Relaxed point defects in SnGeO4 (Cmmm)

Each is one defect in a periodic cell, named by the atoms that it adds and removes. Nearby atoms may have rearranged, and its site needn't be the most stable one. Unless it was free, the lattice is the bulk crystal's, which may come from another functional.

One interstitial Br atom (BrGe13O52Sn13, charge -1), loosely relaxed in r2SCAN:
79
Lattice="-6.4284 6.5445 3.0432 3.2142 3.2723 9.1296 3.2142 9.8168 0" pbc="T T T"
Ge -0.053 3.251 1.447
O -1.97 3.32 1.498
O -1.412 6.591 1.498
O 1.261 6.568 1.514
O 1.81 9.826 1.523
Ge -0.061 9.845 1.595
O -0.08 4.574 2.878
O -0.078 2.124 2.997
O -3.289 5.367 2.967
Sn -0.064 6.625 3.014
O -3.231 7.782 2.999
Sn 3.187 9.823 2.996
Sn -0.092 13.113 3.026
O 3.19 7.708 3.117
O -0.076 8.654 3.07
Sn -3.29 9.829 3.093
O -0.002 11.045 3.085
O -3.239 11.869 3.106
O -3.188 14.216 3.334
Ge -0.046 3.525 4.345
Ge -3.304 6.527 4.439
O 1.8 3.411 4.499
O -5.192 6.522 4.472
O -1.387 6.536 4.516
O 1.29 6.53 4.529
O 1.298 13.203 4.495
O 1.86 9.686 4.556
O -4.585 9.827 4.618
Ge -0.025 9.849 4.588
O -1.896 9.86 4.585
O -1.343 12.995 4.612
Ge -3.252 13.038 4.686
O -3.315 7.683 5.845
O -0.095 4.541 5.986
O -0.074 15.145 6.007
O 3.146 5.246 6.082
Sn -0.033 6.582 6.051
O 3.15 7.49 6.083
O -0.118 8.646 6.103
Sn 3.217 9.364 6.072
Sn -3.18 9.669 6.15
O 0.119 11.068 6.059
O -3.293 11.816 6.085
Sn 0.006 13.118 6.083
Br 3.167 11.762 6.152
Ge -0.005 16.351 7.469
O -1.318 6.25 7.55
O 1.266 6.586 7.626
O 1.819 9.691 7.58
Ge -0.05 9.919 7.6
O -1.852 10.25 7.573
Ge -3.242 12.93 7.59
O -1.35 13.104 7.61
O -1.911 16.313 7.577
O 1.719 3.846 7.674
Ge 3.134 6.38 7.661
O 4.445 9.477 7.675
O 1.296 13.274 7.663
Ge 3.151 13.448 7.831
O -2.776 8.099 8.124
Sn 6.281 12.922 9.029
Sn -0.124 6.695 9.126
O 3.13 7.711 9.128
O -0.112 8.718 9.102
Sn -3.28 9.739 9.117
Sn 3.124 9.833 9.12
O 0.073 11.126 9.109
O 3.199 5.28 9.167
O 3.178 11.984 9.163
Sn -0.066 13.211 9.17
O -0.085 15.328 9.154
O 3.058 14.447 9.35
O -0.624 18.057 10.337
Ge -0.077 9.923 10.607
O -1.918 9.974 10.636
O -1.405 13.076 10.671
O 1.267 13.148 10.699
O 1.76 16.49 10.663
Ge -0.114 16.407 10.811

One interstitial Br atom (BrGe13O52Sn13, charge +1), loosely relaxed in r2SCAN:
79
Lattice="-6.4284 6.5445 3.0432 3.2142 3.2723 9.1296 3.2142 9.8168 0" pbc="T T T"
Ge -0.021 3.205 1.494
O -1.904 3.301 1.52
O -1.354 6.361 1.541
O 1.332 6.415 1.522
O 1.867 9.799 1.492
Ge -0.012 9.806 1.638
O -0.03 2.034 2.981
O 0.012 4.447 2.999
Sn 0.004 6.536 3.027
O 3.164 7.711 3.015
O -3.192 7.767 3.032
Sn -3.197 9.83 3.042
Sn 3.168 9.782 3.036
O -3.295 14.277 3.035
O -3.271 5.363 3.056
Sn -6.326 6.486 3.065
O -0.041 8.611 3.104
O 0.045 11.033 3.092
O -3.208 11.884 3.063
Sn 0 13.112 3.074
Ge -0.009 3.257 4.448
Ge 3.176 6.471 4.541
O -1.365 6.575 4.514
O -4.569 9.792 4.531
O 1.881 3.275 4.566
O 1.31 6.549 4.564
O -5.088 6.577 4.599
Ge -3.227 6.572 4.555
O 1.86 9.671 4.567
Ge 0.001 9.85 4.593
O -1.871 9.862 4.583
Ge -3.228 13.058 4.571
O -1.36 13.089 4.572
O 1.332 13.144 4.569
O 3.202 11.698 5.688
O 0.007 4.57 5.929
Sn -0.085 6.681 6.026
O -0.031 15.226 6.017
O 3.115 7.597 6.123
O -3.201 7.767 6.101
O -0.031 8.665 6.103
Sn 3.24 9.604 6.052
Sn -3.245 9.811 6.072
O 0.107 11.064 6.114
O -3.246 11.858 6.077
Sn -0.041 13.165 6.099
O 2.062 3.396 7.597
O 1.206 6.151 7.606
Ge 3.262 6.395 7.589
O -1.347 6.558 7.613
O 1.872 9.523 7.602
O 4.532 9.616 7.625
O -1.833 9.869 7.554
Ge 0.029 9.876 7.607
Br 2.915 11.919 7.603
O -1.418 13.054 7.616
O 1.125 13.642 7.601
Ge 3.724 14.071 7.608
O -1.883 16.219 7.569
Ge -0.021 16.325 7.596
O 3.213 5.265 9.125
O 3.127 7.594 9.071
O -0.041 8.666 9.111
Sn -3.11 9.766 9.073
O 0.112 11.053 9.112
O -3.231 11.808 9.112
Sn -0.009 13.148 9.117
O -0.043 17.563 9.133
Sn -0.085 6.677 9.193
Sn 3.208 9.607 9.16
O -0.05 15.215 9.179
O 3.223 14.389 9.289
O 3.094 11.696 9.538
O -1.817 9.826 10.632
O -1.327 13.042 10.645
Ge 0.03 9.842 10.668
O 1.333 13.196 10.667
Ge -0.035 16.342 10.672
O 1.836 16.415 10.708

One interstitial Br atom (BrGe13O52Sn13, charge +3), loosely relaxed in r2SCAN:
79
Lattice="-6.4284 6.5445 3.0432 3.2142 3.2723 9.1296 3.2142 9.8168 0" pbc="T T T"
Ge 0.029 3.185 1.515
O 1.335 6.358 1.528
O -1.335 6.53 1.495
O 1.876 9.888 1.49
O -1.837 3.198 1.576
Ge -0.011 9.817 1.629
O 0.057 2.028 3.015
O -0.03 4.45 3.014
Sn -0.027 6.533 3.019
O 3.143 7.707 2.999
Sn 3.17 9.777 3.034
O -3.145 11.858 3.027
O -3.34 14.261 2.999
O -3.147 5.346 3.062
O -3.226 7.736 3.055
O 0.023 8.607 3.087
Sn -3.17 9.797 3.062
O -0.043 11.027 3.074
Sn 0.013 13.099 3.053
Sn -3.088 16.296 3.092
Ge -0.012 3.269 4.457
O 1.349 6.458 4.495
O -4.545 9.806 4.545
Ge -3.25 13.053 4.543
O -1.391 13.162 4.498
O 1.888 3.337 4.583
Ge -3.17 6.528 4.583
O -1.311 6.632 4.585
O -1.861 9.747 4.595
Ge -0.006 9.834 4.578
O 1.857 9.808 4.566
O 1.321 13.049 4.602
O -1.824 16.281 4.628
O 3.343 11.754 5.777
O -0.07 4.584 5.997
Sn 0.112 6.699 6.015
Sn -0.158 13.071 6.04
O 3.092 7.611 6.092
O -3.203 7.707 6.144
O 0.103 8.674 6.138
Sn 3.195 9.607 6.054
Sn -3.237 9.794 6.076
O -0.019 11.042 6.089
O -3.142 11.848 6.059
O 0.095 15.12 6.112
O 1.96 3.326 7.601
O -1.258 6.296 7.614
O 1.315 6.416 7.609
Ge 3.2 6.408 7.609
O 4.568 9.542 7.572
O -1.829 9.745 7.554
Ge 0.031 9.897 7.612
O 1.944 9.972 7.617
Br 3.696 12.117 7.612
Ge -3.243 13.017 7.557
O -1.411 13.119 7.612
O 1.158 13.054 7.609
Ge 2.391 14.287 7.609
O -1.913 16.164 7.583
Ge -0.101 16.331 7.6
O 3.234 5.245 9.121
O 3.099 7.612 9.115
O 0.068 8.676 9.09
Sn 3.249 9.603 9.142
Sn -3.097 9.771 9.077
O -0.04 11.029 9.139
O -3.178 11.806 9.131
O 0.087 15.114 9.098
O -0.044 17.515 9.097
Sn 0.117 6.701 9.209
Sn -0.152 13.058 9.179
O 3.138 14.402 9.224
O 3.337 11.755 9.44
O -1.835 9.727 10.647
O 1.324 13.054 10.618
Ge 0.033 16.294 10.643
O 1.898 16.462 10.64
Ge 0.029 9.836 10.685
O -1.378 13.094 10.721

One interstitial Br atom (BrGe13O52Sn13, atomic moments summing to 0.9 μB), loosely relaxed in r2SCAN:
79
Lattice="-6.4284 6.5445 3.0432 3.2142 3.2723 9.1296 3.2142 9.8168 0" pbc="T T T"
O -1.978 3.334 1.497
Ge -0.077 3.287 1.46
O -1.421 6.611 1.524
O 1.26 6.587 1.504
Ge -0.054 9.863 1.6
O 1.82 9.851 1.555
O -0.049 4.584 2.903
O -0.089 2.142 3
O -3.291 5.391 3.001
Sn -0.054 6.638 3.016
O -3.274 7.789 3.016
Sn 3.176 9.849 3.05
Sn -0.087 13.134 3.026
O 3.18 7.74 3.082
O -0.059 8.667 3.07
Sn -3.284 9.846 3.069
O 0 11.063 3.097
O -3.217 11.898 3.114
O -3.302 14.293 3.172
Ge -0.031 3.516 4.356
O 1.821 3.296 4.51
O 1.3 6.521 4.517
Ge -3.268 6.567 4.492
O -1.372 6.552 4.529
O 1.29 13.256 4.502
O -5.155 6.562 4.552
O 1.872 9.685 4.596
O -4.602 9.833 4.584
Ge -0.017 9.85 4.589
O -1.894 9.853 4.555
Ge -3.272 13.119 4.622
O -1.379 13.103 4.581
O -0.009 4.523 6.005
Sn 0 6.583 6.048
O -3.231 7.732 5.958
O -0.072 15.17 6.012
O 3.149 5.259 6.081
O 3.124 7.501 6.071
O -0.106 8.643 6.103
Sn 3.307 9.385 6.097
Sn -3.209 9.776 6.081
O 0.037 11.072 6.063
Br 2.948 11.775 6.136
O -3.283 11.868 6.051
Sn -0.026 13.134 6.073
O -1.3 6.231 7.518
Ge 0.023 16.329 7.488
O 1.271 6.539 7.634
O 1.821 9.699 7.578
Ge -0.049 9.895 7.599
O -1.889 10.124 7.57
Ge -3.246 12.956 7.571
O -1.368 13.101 7.601
O -1.873 16.361 7.591
O 1.772 3.629 7.683
Ge 3.135 6.423 7.651
O 4.447 9.446 7.736
O 1.284 13.302 7.655
Ge 3.169 13.42 7.828
O -2.607 7.937 8.417
Sn -0.141 6.688 9.118
O 3.109 7.719 9.134
O -0.073 8.709 9.112
Sn -3.282 9.769 9.121
Sn 3.092 9.847 9.135
O 0.019 11.098 9.119
Sn 6.351 13.057 9.129
O -0.094 15.265 9.145
O 3.191 5.314 9.162
O 3.161 11.986 9.173
Sn -0.064 13.17 9.157
O 3.113 14.439 9.325
O -0.746 17.788 9.875
O -1.946 9.853 10.647
Ge -0.082 9.892 10.634
O -1.409 13.088 10.664
O 1.274 13.156 10.688
O 1.754 16.472 10.663
Ge -0.111 16.356 10.775

One interstitial Br atom (BrGe13O52Sn13, charge +2, atomic moments summing to 0.9 μB), loosely relaxed in r2SCAN:
79
Lattice="-6.4284 6.5445 3.0432 3.2142 3.2723 9.1296 3.2142 9.8168 0" pbc="T T T"
Ge -0.02 3.201 1.494
O -1.9 3.339 1.505
O -1.347 6.366 1.538
O 1.324 6.481 1.515
O 1.876 9.77 1.484
Ge 0 9.818 1.63
O -0.067 2.041 2.99
O 0.044 4.452 2.999
Sn 0.008 6.541 3.03
O 3.205 7.709 3.02
O -3.163 7.758 3.042
Sn 3.162 9.785 3.039
O -3.289 11.873 3.041
O -3.245 14.267 3.04
O -3.298 5.357 3.056
Sn -6.29 6.469 3.073
O -0.069 8.615 3.092
Sn -3.176 9.818 3.052
O 0.069 11.034 3.086
Sn 0.017 13.11 3.062
Ge -0.011 3.272 4.453
O -1.367 6.52 4.513
Ge 3.166 6.475 4.541
O -4.57 9.746 4.529
O -1.375 13.034 4.538
O 1.876 3.22 4.582
O -5.074 6.597 4.621
Ge -3.22 6.553 4.566
O 1.308 6.59 4.575
O 1.851 9.648 4.561
Ge -0.002 9.847 4.586
O -1.87 9.892 4.595
Ge -3.241 13.057 4.563
O 1.325 13.192 4.581
O 3.11 11.73 5.734
O 0.046 4.576 5.956
Sn -0.105 6.685 6.028
Sn 3.214 9.613 6.046
O 3.176 7.603 6.128
O -3.16 7.751 6.1
O -0.042 8.665 6.105
Sn -3.261 9.805 6.075
O 0.126 11.06 6.109
O -3.284 11.857 6.078
Sn -0.098 13.134 6.07
O -0.044 15.19 6.062
O -1.833 9.896 7.541
O 2.065 3.268 7.599
Ge 0.674 4.34 7.609
O 1.229 6.193 7.607
Ge 3.271 6.404 7.597
O -1.349 6.502 7.615
O 1.876 9.538 7.604
O 4.507 9.81 7.605
Ge 0.025 9.872 7.603
Br 2.804 12.029 7.604
O -1.414 13.02 7.62
O 1.154 13.489 7.598
O -1.895 16.299 7.581
Ge -0.035 16.343 7.599
O 3.165 5.25 9.115
O 3.176 7.602 9.07
O -0.06 8.67 9.108
Sn -3.084 9.754 9.068
O 0.128 11.051 9.108
O -3.273 11.8 9.127
Sn -0.056 13.122 9.145
O 0.022 17.545 9.129
Sn -0.105 6.684 9.196
Sn 3.206 9.611 9.156
O -0.092 15.182 9.157
O 3.257 14.393 9.261
O 3.091 11.729 9.479
O -1.805 9.864 10.631
O 1.339 13.209 10.649
Ge 0.041 9.846 10.674
O -1.328 12.996 10.675
Ge -0.036 16.337 10.667
O 1.832 16.351 10.711
